Relaxed crystal structures

Tl5In3Se8 (P-42m), relaxed in r2SCAN+rVV10:
{"group": "P-42m", "cell": {"a": 8.052, "c": 6.902}, "sites": [["Tl", "1a", 0, 0, 0], ["Tl", "2e", 0.5, 0, 0], ["Tl", "2f", 0.5, 0, 0.5], ["In", "1b", 0.5, 0.5, 0.5], ["In", "1c", 0, 0, 0.5], ["In", "1d", 0.5, 0.5, 0], ["Se", "4n", 0.177, 0.177, 0.2578], ["Se", "4n", 0.3266, 0.3266, 0.7503]]}

TlRe3Se5 (P-1), relaxed in r2SCAN+rVV10:
{"group": "P-1", "cell": {"a": 6.601, "b": 6.628, "c": 9.995, "alpha": 105.44, "beta": 81.11, "gamma": 92.98}, "sites": [["Tl", "2i", 0.6871, 0.7651, 0.5024], ["Re", "2i", 0.2469, 0.9634, 0.0547], ["Re", "2i", 0.0935, 0.2537, 0.97], ["Re", "2i", 0.8993, 0.1392, 0.1884], ["Se", "2i", 0.2329, 0.3394, 0.1996], ["Se", "2i", 0.0517, 0.8487, 0.2587], ["Se", "2i", 0.7396, 0.4082, 0.0962], ["Se", "2i", 0.574, 0.9125, 0.1639], ["Se", "2i", 0.7739, 0.3066, 0.4392]]}

Tl2HgSe2 (C2/m), relaxed in r2SCAN+rVV10:
{"group": "C2/m", "cell": {"a": 18.075, "b": 4.229, "c": 4.095, "beta": 97.62}, "sites": [["Tl", "4i", 0.6824, 0, 0.237], ["Hg", "2a", 0, 0, 0], ["Se", "4i", 0.1146, 0, 0.7324]]}

K2HgSe2 (C2/m), relaxed in r2SCAN+rVV10:
{"group": "C2/m", "cell": {"a": 16.11, "b": 4.835, "c": 4.566, "beta": 82.47}, "sites": [["K", "4i", 0.6573, 0, 0.2319], ["Hg", "2a", 0, 0, 0], ["Se", "4i", 0.1398, 0, 0.726]]}
